Relaxed structures from a DFT study of Pt on Si's site in Si (Fd-3m)

They can include metastable forms and reference structures, such as a clean host or a free molecule. Learned potentials proposed many of the starting structures, and made any amorphous part.

A periodic cell (PtSi255, charge +2), relaxed in HSE06:
256
Lattice="-10.8781 10.8781 10.8781 10.8781 -10.8781 10.8781 10.8781 10.8781 -10.8781" pbc="T T T"
Si 9.518 9.521 -9.518
Si 8.162 10.877 -8.155
Si 9.519 6.8 -6.798
Si 6.798 9.52 -6.798
Si 6.798 14.954 -6.798
Si 16.309 5.444 -5.434
Si 8.155 8.157 -5.442
Si 13.59 8.152 -5.448
Si 5.439 10.878 -5.439
Si 10.882 10.87 -5.434
Si 4.079 4.08 -4.075
Si 9.519 4.08 -4.078
Si 6.8 6.795 -4.083
Si 12.236 6.798 -4.08
Si 4.081 9.519 -4.08
Si 9.514 9.519 -4.08
Si 6.796 12.238 -4.079
Si 5.437 2.721 -2.715
Si 2.718 5.442 -2.716
Si 8.155 5.436 -2.721
Si 13.59 5.43 -2.726
Si 5.437 8.155 -2.723
Si 10.869 8.152 -2.726
Si 2.723 10.88 -2.72
Si 8.154 10.877 -2.72
Si 5.44 13.601 -2.723
Si 2.722 16.32 -2.721
Si 4.077 1.362 -1.358
Si 9.518 1.36 -1.358
Si 6.798 4.08 -1.358
Si 12.237 4.075 -1.359
Si 17.677 4.071 -1.36
Si 4.081 6.798 -1.359
Si 9.514 6.798 -1.359
Si 14.957 6.78 -1.359
Si 1.368 9.518 -1.36
Si 6.797 9.517 -1.361
Si 12.219 9.518 -1.359
Si 4.08 12.24 -1.361
Si 9.51 12.239 -1.36
Si 1.363 14.958 -1.359
Si -0.001 0 0
Si 5.439 0 0
Si 10.878 0 0
Si 16.317 0 0
Si 2.716 2.723 0.002
Si 8.162 2.723 -0.001
Si 13.596 2.716 -0.001
Si 19.038 2.716 0.002
Si -0.005 5.444 0.008
Si 5.439 5.439 0
Si 10.882 5.444 -0.008
Si 16.317 5.426 0
Si 2.723 8.157 0.002
Si 8.154 8.157 -0.001
Si 0.012 10.878 0
Si 5.439 10.878 0
Si 10.865 10.878 0.001
Si 2.723 13.599 -0.001
Si 8.154 13.599 0.002
Si 2.715 19.033 -0.001
Si 9.518 -1.359 1.358
Si 14.955 -1.358 1.362
Si 1.359 1.36 1.358
Si 6.8 1.362 1.359
Si 12.237 1.358 1.36
Si 17.678 1.359 1.362
Si -1.359 4.075 1.36
Si 4.079 4.08 1.358
Si 9.522 4.084 1.362
Si 14.956 4.071 1.361
Si 1.363 6.798 1.36
Si 6.796 6.798 1.36
Si 12.239 6.801 1.371
Si -1.342 9.519 1.36
Si 4.08 9.517 1.362
Si 9.509 9.518 1.361
Si 1.368 12.239 1.361
Si 6.797 12.24 1.362
Si -1.362 14.956 1.371
Si 4.081 14.958 1.36
Si 1.355 17.673 1.362
Si 10.875 -2.716 2.721
Si 16.315 -2.715 2.721
Si 2.718 -0.001 2.716
Si 8.159 0.001 2.716
Si 13.594 0.002 2.723
Si 0.002 2.717 2.722
Si 5.44 2.721 2.716
Si 10.88 2.721 2.717
Si 16.318 2.716 2.721
Si -2.713 5.43 2.727
Si 2.722 5.436 2.722
Si 8.16 5.442 2.717
Si 13.601 5.436 2.716
Si 0.008 8.152 2.727
Si 5.44 8.155 2.724
Si 10.875 8.162 2.716
Si -2.72 10.848 2.72
Si 2.723 10.877 2.721
Si 8.154 10.879 2.721
Si 0.002 13.594 2.716
Si 5.437 13.601 2.724
Si 2.717 16.315 2.717
Si -0.003 19.035 2.717
Si 9.519 -4.08 4.079
Si 14.957 -4.075 4.08
Si 1.359 -1.359 4.076
Si 6.799 -1.36 4.071
Si 12.233 -1.361 4.084
Si -1.356 1.362 4.084
Si 4.078 1.36 4.071
Si 9.519 1.36 4.076
Si 14.957 1.358 4.08
Si 1.358 4.08 4.079
Si 6.798 4.08 4.076
Si 12.237 4.079 4.081
Si -1.359 6.798 4.081
Si 4.077 6.795 4.084
Si 9.517 6.798 4.081
Si 14.946 6.801 4.078
Si -4.08 9.518 4.098
Si 1.363 9.519 4.08
Si 6.796 9.519 4.08
Si 12.239 9.508 4.078
Si -1.362 12.249 4.078
Si 4.081 12.238 4.08
Si 9.514 12.238 4.081
Si -4.069 14.956 4.078
Si 1.36 14.958 4.08
Si 10.875 -5.436 5.442
Si 8.154 -2.715 5.437
Si 13.596 -2.716 5.442
Si 5.439 0 5.427
Si 10.873 0.008 5.444
Si -2.718 2.717 5.442
Si 2.723 2.716 5.437
Si 8.165 2.726 5.431
Si 13.6 2.721 5.437
Si -5.432 5.444 5.435
Si 0.002 5.437 5.442
Si 5.447 5.435 5.444
Si 10.88 5.442 5.437
Si -2.713 8.152 5.448
Si 2.722 8.157 5.442
Si 8.16 8.162 5.437
Si -0.005 10.87 5.435
Si 5.439 10.878 5.44
Si -2.724 13.594 5.442
Si 2.717 13.595 5.437
Si -0.003 16.315 5.437
Si -5.44 10.878 5.452
Si 9.519 -6.799 6.798
Si 6.809 -4.077 6.801
Si 12.238 -4.08 6.798
Si 4.079 -1.36 6.781
Si 9.516 -1.37 6.801
Si 1.361 1.371 6.801
Si 6.798 1.36 6.781
Si 12.242 1.36 6.799
Si -1.361 4.08 6.798
Si 4.068 4.078 6.801
Si 9.519 4.081 6.798
Si 14.955 4.084 6.795
Si -4.08 6.798 6.803
Si 1.358 6.8 6.798
Si 6.798 6.803 6.799
Si 12.236 6.798 6.8
Si -6.8 9.518 6.807
Si -1.36 9.519 6.803
Si 4.079 9.521 6.799
Si 9.522 9.517 6.795
Si -4.08 12.238 6.807
Si 1.355 12.24 6.795
Si 6.798 12.236 6.799
Si 4.079 14.954 6.798
Si 10.875 -8.157 8.162
Si 8.154 -5.442 8.163
Si 5.408 -2.72 8.159
Si 10.881 -2.715 8.163
Si 2.719 -0.03 8.159
Si 8.158 0.031 8.159
Si -0.003 2.716 8.163
Si 5.469 2.72 8.159
Si 10.887 2.727 8.152
Si -2.718 5.436 8.162
Si 2.723 5.442 8.163
Si 8.165 5.448 8.152
Si -5.439 8.157 8.163
Si 0.002 8.157 8.162
Si 5.44 8.163 8.158
Si 10.88 8.162 8.158
Si -8.161 10.879 8.163
Si -2.719 10.877 8.163
Si 2.715 10.877 8.155
Si 8.162 10.88 8.156
Si -0.004 13.595 8.157
Si 5.437 13.594 8.158
Si 9.518 -9.52 9.519
Si 12.233 -6.794 9.517
Si 9.516 -4.077 9.508
Si 6.81 -1.371 9.507
Si 4.067 1.371 9.508
Si 9.537 1.36 9.519
Si -4.082 4.08 9.519
Si 1.361 4.078 9.508
Si 6.798 4.098 9.519
Si -6.799 6.798 9.521
Si -1.356 6.795 9.517
Si 4.078 6.807 9.518
Si 9.519 6.803 9.519
Si -9.52 9.519 9.521
Si -4.078 9.517 9.52
Si 1.359 9.521 9.519
Si 6.8 9.52 9.517
Si 4.077 12.237 9.517
Si 2.719 -2.72 10.848
Si 8.158 2.72 10.848
Si 8.159 -2.72 10.909
Pt 5.439 0 10.879
Si 2.718 2.72 10.909
Si -5.44 5.439 10.879
Si 0.004 5.435 10.887
Si 10.873 5.435 10.871
Si 5.438 5.452 10.878
Si -2.717 8.155 10.88
Si 2.718 8.163 10.88
Si 8.159 8.163 10.878
Si 6.798 -4.098 12.238
Si 4.067 -1.371 12.249
Si 1.34 1.36 12.239
Si 6.809 1.371 12.25
Si -1.364 4.08 12.238
Si 4.079 4.098 12.238
Si -4.08 6.799 12.236
Si 1.358 6.803 12.238
Si 6.799 6.807 12.239
Si -6.801 9.517 12.237
Si 5.469 -2.72 13.598
Si 2.718 0.031 13.598
Si -0.01 2.727 13.605
Si 5.408 2.72 13.598
Si -2.723 5.442 13.6
Si 2.712 5.448 13.605
Si 8.154 5.442 13.594
Si -5.441 8.158 13.594
Si 4.078 1.36 14.976
Si -4.078 4.084 14.962
Si 1.358 4.081 14.959
Si -6.799 6.798 14.954
Si 2.723 -2.716 16.321
Si 0.004 0.008 16.313
Si -2.723 2.721 16.321
Si 2.712 2.726 16.327
Si 5.431 5.435 16.313
Si 1.358 1.36 17.682

A periodic cell (PtSi255, charge +1, net moment 1 μB), relaxed in HSE06:
256
Lattice="-10.8781 10.8781 10.8781 10.8781 -10.8781 10.8781 10.8781 10.8781 -10.8781" pbc="T T T"
Si 9.519 9.519 -9.516
Si 8.158 10.878 -8.158
Si 6.799 9.519 -6.798
Si 12.236 9.514 -6.8
Si 6.799 14.952 -6.799
Si 8.155 8.156 -5.44
Si 13.597 8.155 -5.442
Si 5.442 10.877 -5.435
Si 10.878 10.876 -5.442
Si 5.446 16.304 -5.431
Si 14.96 4.086 -4.072
Si 6.797 6.796 -4.079
Si 12.236 6.797 -4.082
Si 4.082 9.519 -4.075
Si 9.518 9.517 -4.082
Si 6.804 12.238 -4.075
Si 4.08 14.948 -4.073
Si 16.32 2.721 -2.72
Si 8.157 5.438 -2.72
Si 13.592 5.449 -2.71
Si 5.442 8.157 -2.718
Si 10.876 8.156 -2.725
Si 2.72 10.876 -2.716
Si 8.166 10.875 -2.716
Si 5.442 13.592 -2.715
Si 2.726 16.292 -2.694
Si 4.077 1.36 -1.353
Si 1.358 4.081 -1.357
Si 6.797 4.079 -1.362
Si 12.236 4.077 -1.361
Si 4.082 6.792 -1.366
Si 9.521 6.799 -1.36
Si 1.36 9.517 -1.358
Si 6.806 9.517 -1.356
Si 4.081 12.234 -1.356
Si 4.08 17.671 -1.35
Si 1.359 20.394 -1.351
Si 1.357 14.942 -1.344
Si -0.001 0.002 0.004
Si 5.438 0 0.004
Si 16.32 0.001 -0.003
Si 2.719 2.723 0.004
Si 8.155 2.718 -0.002
Si 13.597 2.716 -0.003
Si -0.004 5.443 0.002
Si 5.442 5.44 -0.001
Si 10.876 5.434 -0.002
Si 16.311 5.441 0.005
Si 2.72 8.154 -0.004
Si 8.172 8.163 0.004
Si 13.568 8.177 0.019
Si -0.001 10.877 0.002
Si 5.443 10.876 0.001
Si 2.723 13.588 0.01
Si 0 16.314 0.004
Si 2.72 19.034 0.006
Si 4.08 -1.362 1.362
Si 9.519 -1.358 1.361
Si 14.958 -1.358 1.359
Si 1.358 1.364 1.361
Si 6.799 1.36 1.361
Si 12.236 1.358 1.356
Si 17.677 1.359 1.36
Si 4.082 4.083 1.361
Si 9.518 4.076 1.359
Si 14.955 4.073 1.36
Si 1.36 6.8 1.359
Si 6.806 6.802 1.359
Si 12.236 6.786 1.366
Si -1.362 9.519 1.361
Si 4.081 9.516 1.358
Si 9.536 9.527 1.369
Si 1.358 12.234 1.364
Si 6.802 12.237 1.361
Si -1.361 14.955 1.363
Si 4.081 14.954 1.364
Si 1.359 17.674 1.364
Si 5.442 -2.723 2.721
Si 10.878 -2.716 2.722
Si 16.316 -2.716 2.72
Si 2.718 0 2.72
Si 8.158 0 2.72
Si 13.596 0 2.72
Si -0.005 2.725 2.72
Si 5.442 2.723 2.719
Si 10.878 2.716 2.718
Si 16.317 2.716 2.72
Si 2.72 5.442 2.718
Si 8.166 5.442 2.716
Si 13.598 5.428 2.723
Si -0.001 8.16 2.719
Si 5.443 8.16 2.717
Si 10.897 8.16 2.72
Si -2.721 10.878 2.72
Si 2.722 10.878 2.72
Si 8.163 10.878 2.72
Si -0.001 13.596 2.721
Si 5.443 13.597 2.722
Si 2.72 16.314 2.722
Si -0.005 19.031 2.72
Si 9.518 -4.076 4.081
Si 14.955 -4.073 4.08
Si 6.799 -1.36 4.079
Si 12.236 -1.359 4.084
Si -1.359 1.359 4.078
Si 4.08 1.361 4.078
Si 9.519 1.358 4.079
Si 14.958 1.358 4.081
Si 1.359 4.083 4.076
Si 6.804 4.083 4.079
Si 12.237 4.071 4.082
Si -1.362 6.801 4.077
Si 4.081 6.802 4.076
Si 9.525 6.799 4.091
Si 14.956 6.777 4.091
Si -4.076 9.516 4.082
Si 1.358 9.523 4.075
Si 6.802 9.519 4.079
Si -1.362 12.237 4.079
Si 4.081 12.24 4.082
Si 1.36 14.956 4.081
Si -1.367 17.67 4.08
Si 12.286 9.441 4.158
Si 5.442 -5.44 5.441
Si 10.876 -5.434 5.442
Si 8.155 -2.718 5.442
Si 13.597 -2.716 5.443
Si 5.438 0 5.436
Si 10.874 0 5.445
Si -2.718 2.717 5.438
Si 2.72 2.723 5.434
Si 8.16 2.718 5.436
Si 13.598 2.714 5.443
Si 0 5.442 5.436
Si 5.442 5.443 5.434
Si 10.879 5.429 5.444
Si -2.718 8.155 5.443
Si 2.723 8.168 5.43
Si 8.16 8.159 5.439
Si -0.001 10.879 5.438
Si 5.443 10.881 5.439
Si -2.73 13.592 5.434
Si 2.72 13.602 5.444
Si -0.004 16.313 5.438
Si 13.619 8.093 5.505
Si 9.521 -6.799 6.8
Si 6.797 -4.079 6.802
Si 12.236 -4.077 6.801
Si 4.077 -1.36 6.793
Si 9.511 -1.361 6.806
Si 1.359 1.362 6.791
Si 6.799 1.359 6.793
Si 12.237 1.356 6.803
Si -1.362 4.082 6.793
Si 4.08 4.085 6.79
Si 9.516 4.073 6.802
Si -4.079 6.796 6.802
Si 1.357 6.814 6.784
Si 6.8 6.799 6.799
Si 12.227 6.758 6.84
Si -6.8 9.506 6.821
Si -1.362 9.521 6.797
Si 4.081 9.522 6.796
Si 9.525 9.507 6.8
Si -4.097 12.238 6.788
Si 1.359 12.239 6.798
Si 6.806 12.239 6.796
Si -1.366 14.955 6.797
Si 13.592 -5.449 8.149
Si 2.72 0.003 8.148
Si 0.001 2.724 8.149
Si 5.446 2.728 8.145
Si 2.726 5.464 8.134
Si 10.876 -8.156 8.165
Si 8.157 -5.438 8.16
Si 5.432 -2.715 8.161
Si 10.874 -2.718 8.163
Si 8.147 0.004 8.167
Si 10.878 2.716 8.162
Si -2.718 5.438 8.16
Si 8.161 5.44 8.158
Si -5.432 8.151 8.172
Si 0 8.162 8.156
Si 5.442 8.164 8.155
Si 10.879 8.154 8.169
Si -8.159 10.875 8.17
Si -2.731 10.874 8.15
Si 2.72 10.88 8.156
Si 8.166 10.882 8.156
Si -5.446 13.593 8.157
Si -0.004 13.596 8.155
Si 9.518 -9.517 9.522
Si 6.797 -6.796 9.519
Si 4.081 -4.065 9.534
Si 9.512 -4.077 9.521
Si 1.358 -1.354 9.506
Si 6.781 -1.36 9.53
Si -1.352 1.37 9.519
Si 4.078 1.372 9.497
Si 9.517 1.357 9.521
Si -4.078 4.079 9.519
Si 1.349 4.12 9.478
Si 6.799 4.082 9.516
Si -1.362 6.805 9.516
Si 4.08 6.808 9.513
Si 9.516 6.796 9.525
Si -4.079 9.519 9.525
Si 1.359 9.522 9.515
Si 6.804 9.519 9.516
Si -1.368 12.239 9.511
Si 4.082 12.237 9.515
Si 2.741 2.785 10.813
Si 8.155 -8.156 10.88
Si 8.149 -2.714 10.884
Si 0.02 0 10.881
Si 5.414 0.027 10.89
Si -2.718 2.719 10.88
Si 8.16 2.723 10.875
Si -5.436 5.435 10.884
Si 0.001 5.449 10.874
Si 5.446 5.453 10.87
Si -2.718 8.16 10.882
Si 2.72 8.164 10.876
Si 8.16 8.162 10.88
Si -0.005 10.878 10.873
Si 9.511 -6.792 12.238
Si 6.781 -4.068 12.238
Si 1.41 1.436 12.161
Si 6.802 1.362 12.236
Si -1.352 4.078 12.228
Si 4.078 4.101 12.226
Si -4.074 6.795 12.239
Si 1.359 6.807 12.236
Si 6.799 6.805 12.239
Si 4.047 -1.322 12.274
Si 8.147 -5.43 13.602
Si 5.413 -2.707 13.625
Pt 2.608 -0.001 13.599
Si 0.02 2.717 13.598
Si 5.413 2.707 13.571
Si -2.712 5.436 13.602
Si 2.72 5.45 13.594
Si 8.147 5.43 13.594
Si 4.046 1.323 14.921
Si -1.342 1.351 14.949
Si -4.072 4.076 14.959
Si 1.358 4.092 14.952
Si 6.781 4.068 14.958
Si -6.796 6.795 14.957
Si 0.019 0 16.317
Si 5.413 -0.027 16.305
Si -2.706 2.715 16.314
Si 2.69 2.701 16.299
Si 5.432 5.437 16.313
Si 1.358 1.353 17.69
Si 4.081 4.064 17.663

A periodic cell (PtSi255), relaxed in r2SCAN:
256
Lattice="-10.8885 10.8885 10.8885 10.8885 -10.8885 10.8885 10.8885 10.8885 -10.8885" pbc="T T T"
Si 10.899 8.162 -8.161
Si 8.169 10.869 -8.165
Si 9.542 6.806 -6.792
Si 6.807 9.515 -6.8
Si 9.528 12.232 -6.805
Si 5.44 5.451 -5.435
Si 10.91 5.45 -5.423
Si 8.172 8.162 -5.435
Si 5.442 10.868 -5.434
Si 10.893 10.88 -5.441
Si 8.166 13.584 -5.44
Si 4.076 4.092 -4.075
Si 9.534 4.095 -4.072
Si 14.98 4.078 -4.073
Si 6.806 6.806 -4.074
Si 12.282 6.803 -4.05
Si 4.077 9.518 -4.072
Si 9.536 9.521 -4.075
Si 6.803 12.232 -4.077
Si 5.441 2.734 -2.714
Si 10.893 2.724 -2.72
Si 2.708 5.447 -2.71
Si 13.657 5.441 -2.676
Si 8.17 5.451 -2.711
Si 5.441 8.162 -2.712
Si 10.904 8.166 -2.71
Si 2.718 10.889 -2.72
Si 8.17 10.88 -2.715
Si 5.446 13.611 -2.73
Si 2.735 16.337 -2.736
Si 4.08 1.364 -1.363
Si 17.694 4.016 -1.373
Si 6.806 4.089 -1.354
Si 12.258 4.077 -1.354
Si 4.076 6.805 -1.353
Si 9.536 6.808 -1.353
Si 1.353 9.535 -1.354
Si 6.805 9.525 -1.355
Si 4.084 12.254 -1.364
Si 1.372 14.983 -1.369
Si 5.444 0.003 -0.003
Si 2.713 2.723 0
Si 8.168 2.721 0
Si 13.58 2.67 -0.006
Si 19.06 2.673 -0.012
Si 5.44 5.445 0.005
Si 10.899 5.444 0.004
Si 2.712 8.169 0.004
Si 8.171 8.169 0.005
Si 0.03 10.942 -0.006
Si 5.443 10.892 0
Si 2.74 13.631 -0.004
Si 0.01 16.341 -0.005
Si 0.01 21.759 -0.004
Si 16.379 5.286 0.085
Si 4.088 -1.362 1.36
Si 1.363 1.349 1.358
Si 12.227 1.328 1.364
Si 17.692 1.331 1.36
Si 6.805 1.362 1.361
Si 14.936 3.994 1.368
Si 4.077 4.081 1.362
Si 9.533 4.081 1.359
Si 1.345 6.808 1.361
Si 6.806 6.806 1.359
Si 12.267 6.804 1.361
Si 4.078 9.531 1.359
Si 9.535 9.532 1.362
Si -1.326 9.617 1.37
Si 1.383 12.284 1.364
Si 6.807 12.251 1.361
Si -1.354 14.987 1.36
Si 4.097 14.983 1.363
Si 1.372 17.696 1.361
Si -1.354 20.404 1.361
Si 5.449 -2.72 2.727
Si 10.877 -2.728 2.726
Si 16.327 -2.728 2.728
Si 2.726 -0.006 2.725
Si 8.165 0.002 2.725
Si 13.599 -0.022 2.724
Si -0.003 2.703 2.722
Si 5.442 2.721 2.722
Si 10.895 2.721 2.721
Si 16.318 2.667 2.73
Si 2.711 5.445 2.716
Si 8.171 5.446 2.715
Si 13.64 5.44 2.707
Si -0.027 8.174 2.708
Si 5.441 8.166 2.715
Si 10.901 8.168 2.716
Si -2.706 10.947 2.732
Si 2.717 10.892 2.721
Si 8.17 10.891 2.722
Si 0.013 13.635 2.724
Si 5.446 13.611 2.724
Si -2.715 16.341 2.728
Si 2.734 16.34 2.726
Si -1.448 6.796 3.997
Si 4.093 -4.08 4.093
Si 9.518 -4.084 4.093
Si 14.958 -4.082 4.097
Si 1.371 -1.368 4.092
Si 6.806 -1.357 4.09
Si 12.238 -1.372 4.09
Si 14.96 1.325 4.095
Si 4.081 1.36 4.087
Si 9.529 1.364 4.084
Si 17.678 4.031 4.08
Si 1.346 4.083 4.072
Si 6.805 4.09 4.074
Si 12.267 4.087 4.074
Si 4.075 6.807 4.073
Si 9.536 6.806 4.073
Si 1.345 9.526 4.074
Si 6.807 9.521 4.073
Si -4.066 9.587 4.084
Si 4.082 12.248 4.084
Si -1.348 12.288 4.095
Si -4.084 14.986 4.089
Si 1.374 14.984 4.09
Si 10.886 0 5.449
Si 2.714 2.726 5.439
Si 8.169 2.737 5.434
Si 13.614 2.717 5.44
Si -0.049 5.449 5.393
Si 5.441 5.45 5.433
Si 10.902 5.447 5.431
Si -2.732 8.172 5.418
Si 2.71 8.165 5.431
Si 8.171 8.162 5.433
Si -0.003 10.895 5.44
Si 5.442 10.875 5.432
Si 2.725 13.613 5.449
Si 5.45 -5.444 5.456
Si 10.875 -5.442 5.461
Si 2.736 -2.722 5.461
Si 8.161 -2.72 5.456
Si 13.589 -2.726 5.466
Si 5.444 0.001 5.455
Si -5.444 10.92 5.451
Si -2.719 13.634 5.454
Si 9.515 -6.798 6.83
Si 6.806 -4.082 6.824
Si 12.217 -4.079 6.838
Si 4.096 -1.367 6.83
Si 9.52 -1.355 6.816
Si 1.361 1.361 6.805
Si 6.803 1.386 6.794
Si 12.249 1.364 6.806
Si -1.371 4.082 6.789
Si 4.075 4.094 6.793
Si 9.535 4.094 6.795
Si 14.98 4.086 6.789
Si -4.083 6.807 6.787
Si 1.328 6.804 6.771
Si 6.806 6.806 6.795
Si 12.284 6.808 6.771
Si -1.368 9.527 6.789
Si 4.076 9.518 6.795
Si 9.537 9.518 6.793
Si 1.362 12.249 6.806
Si 6.808 12.225 6.791
Si -4.08 12.27 6.813
Si 2.7 5.45 8.144
Si 10.911 8.163 8.144
Si 5.439 13.571 8.148
Si 10.884 -8.17 8.171
Si 8.149 -5.441 8.205
Si 5.463 -2.724 8.205
Si 10.842 -2.718 8.213
Si 2.727 0.006 8.171
Si 8.172 0.039 8.152
Si -0.004 2.726 8.157
Si 5.441 2.743 8.156
Si 10.895 2.738 8.16
Si -2.727 5.445 8.154
Si 8.172 5.452 8.157
Si -5.439 8.168 8.154
Si -0.012 8.164 8.153
Si 5.44 8.161 8.157
Si -2.723 10.891 8.159
Si 2.716 10.874 8.159
Si 8.17 10.869 8.155
Si 12.23 -6.799 9.538
Si 1.383 -1.365 9.538
Si 6.806 -1.297 9.521
Si -1.357 1.36 9.525
Si 4.075 1.394 9.518
Si 9.534 1.388 9.523
Si -4.081 4.082 9.521
Si 1.349 4.093 9.519
Si 6.806 4.098 9.52
Si -6.796 6.807 9.519
Si -1.37 6.806 9.519
Si 4.069 6.805 9.513
Si 9.542 6.807 9.513
Si -9.515 9.519 9.519
Si -4.085 9.531 9.521
Si 1.351 9.518 9.52
Si 6.806 9.515 9.52
Si -1.361 12.247 9.525
Si 4.078 12.225 9.522
Si 9.537 12.219 9.518
Si 4.166 -4.109 9.614
Si 9.445 -4.056 9.615
Si 10.857 -5.439 10.901
Si 2.755 -2.725 10.902
Si 0.01 0.001 10.888
Si 5.44 0.051 10.878
Si -2.72 2.721 10.886
Si 2.713 2.742 10.885
Si 8.17 2.745 10.885
Si -5.436 5.448 10.884
Si -0.01 5.449 10.884
Si 5.438 5.452 10.882
Si -8.156 8.164 10.884
Si -2.73 8.164 10.884
Si 2.713 8.16 10.884
Si 8.174 8.161 10.882
Si -0.017 10.869 10.885
Si 5.441 10.867 10.884
Si 8.12 -2.571 10.982
Si 9.512 -6.843 12.236
Pt 6.798 -4.084 12.175
Si 4.099 -1.32 12.238
Si 1.36 1.376 12.246
Si 6.808 1.394 12.249
Si -1.366 4.086 12.249
Si 4.077 4.097 12.25
Si 1.351 6.805 12.25
Si 6.806 6.806 12.249
Si 4.077 9.514 12.249
Si -4.083 6.806 12.25
Si -1.374 9.518 12.251
Si 8.058 -5.521 13.526
Si 5.556 -2.637 13.531
Si 2.725 0.022 13.611
Si -0.003 2.73 13.613
Si 5.442 2.744 13.612
Si -2.726 5.444 13.615
Si 2.713 5.451 13.616
Si 4.172 -4.069 14.885
Si 1.377 -1.358 14.961
Si -1.358 1.364 14.975
Si 4.083 1.382 14.973
Si -4.083 4.081 14.979
Si 1.352 4.092 14.98
Si 5.455 -5.446 16.305
Si 2.772 -2.724 16.282
Si 0.009 -0.002 16.328
Si -2.722 2.723 16.343
Si 2.718 2.733 16.337
Si 4.094 -1.358 17.678
Si 1.362 1.364 17.693
Si 2.727 -0.002 19.046
